Relaxed surfaces of LuVO4 (I41/amd)

Miller indices refer to the conventional cell with roughly a = 7.0 Å, c = 6.2 Å. A slab's termination, or an adsorbate's site, needn't be the most stable one. Unless it was free, the lattice is the bulk crystal's, which may come from another functional.

A (100) slab with H2O added as an adsorbate (H2Lu6O25V6), relaxed in r2SCAN with the first 12 atoms held:
39
Lattice="6.2151 0 0 0 7.0156 0 0 0 24.8782" pbc="T T F"
O 2.694 1.753 6.431
O 3.513 5.264 6.431
O 5.01 0.456 7.561
V 3.86 1.755 7.609
O 5.003 3.059 7.562
O 1.203 3.959 7.562
V 2.347 5.262 7.61
O 1.198 6.562 7.561
Lu 0.807 1.753 7.756
Lu 5.401 5.264 7.756
O 2.818 1.752 8.998
O 3.388 5.265 8.998
O 0.323 1.763 9.88
O 5.882 5.253 9.883
O 4.361 0.439 11.178
Lu 2.351 1.753 11.187
V 5.434 1.754 11.182
O 4.35 3.064 11.195
O 1.861 3.949 11.203
V 0.77 5.26 11.191
Lu 3.858 5.262 11.189
O 1.847 6.579 11.192
O 0.32 1.746 12.49
O 5.89 5.267 12.493
O 2.822 1.727 13.386
O 3.416 5.29 13.393
Lu 0.778 1.754 14.603
O 1.209 3.942 14.686
V 2.316 5.259 14.73
Lu 5.397 5.258 14.66
V 3.831 1.753 14.788
O 4.973 3.053 14.826
O 1.18 6.563 14.785
O 4.986 0.458 14.872
O 2.646 1.767 15.962
O 3.392 5.234 15.996
O 5.796 5.168 16.993
H 4.862 5.213 17.258
H 0.056 5.868 17.448

A (100) slab with NH3 added as an adsorbate (H3Lu6NO24V6), relaxed in r2SCAN with the first 12 atoms held:
40
Lattice="6.2151 0 0 0 7.0156 0 0 0 24.8782" pbc="T T F"
O 2.694 1.753 6.431
O 3.513 5.264 6.431
O 5.01 0.456 7.561
V 3.86 1.755 7.609
O 5.003 3.059 7.562
O 1.203 3.959 7.562
V 2.347 5.262 7.61
O 1.198 6.562 7.561
Lu 0.807 1.753 7.756
Lu 5.401 5.264 7.756
O 2.818 1.752 8.998
O 3.388 5.265 8.998
O 0.326 1.759 9.886
O 5.884 5.259 9.878
O 4.359 0.437 11.2
Lu 2.346 1.756 11.187
V 5.436 1.756 11.196
O 4.345 3.068 11.198
O 1.858 3.954 11.184
V 0.773 5.262 11.179
Lu 3.853 5.262 11.188
O 1.845 6.577 11.186
O 0.309 1.762 12.502
O 5.886 5.255 12.487
O 2.787 1.751 13.38
O 3.374 5.264 13.398
Lu 5.434 5.261 14.59
O 5.022 0.436 14.72
Lu 0.825 1.754 14.689
V 3.9 1.753 14.704
O 5.015 3.074 14.729
V 2.383 5.264 14.813
O 1.245 3.961 14.89
O 1.221 6.553 14.882
O 2.844 1.741 15.98
O 3.58 5.268 15.979
N 0.23 1.746 17.065
H 5.743 1.06 17.317
H 6.113 2.645 17.393
H 1.094 1.533 17.554

A (100) slab with NH3 added as an adsorbate (H3Lu6NO24V6), relaxed in r2SCAN with the first 12 atoms held:
40
Lattice="6.2151 0 0 0 7.0156 0 0 0 24.8782" pbc="T T F"
O 2.694 1.753 6.431
O 3.513 5.264 6.431
O 5.01 0.456 7.561
V 3.86 1.755 7.609
O 5.003 3.059 7.562
O 1.203 3.959 7.562
V 2.347 5.262 7.61
O 1.198 6.562 7.561
Lu 0.807 1.753 7.756
Lu 5.401 5.264 7.756
O 2.818 1.752 8.998
O 3.388 5.265 8.998
O 0.326 1.755 9.885
O 5.883 5.263 9.88
O 4.353 0.438 11.197
Lu 2.345 1.757 11.186
V 5.435 1.755 11.193
O 4.35 3.069 11.197
O 1.852 3.953 11.186
V 0.772 5.264 11.181
Lu 3.853 5.261 11.189
O 1.849 6.576 11.186
O 0.306 1.756 12.499
O 5.886 5.262 12.49
O 2.784 1.754 13.379
O 3.375 5.264 13.399
Lu 5.434 5.264 14.597
O 5.022 0.438 14.721
Lu 0.825 1.752 14.683
V 3.902 1.755 14.7
O 5.02 3.074 14.723
V 2.384 5.261 14.812
O 1.236 3.964 14.886
O 1.231 6.555 14.892
O 2.849 1.753 15.978
O 3.577 5.261 15.98
N 0.286 1.75 17.06
H 5.522 1.738 17.324
H 0.742 0.942 17.469
H 0.724 2.565 17.472
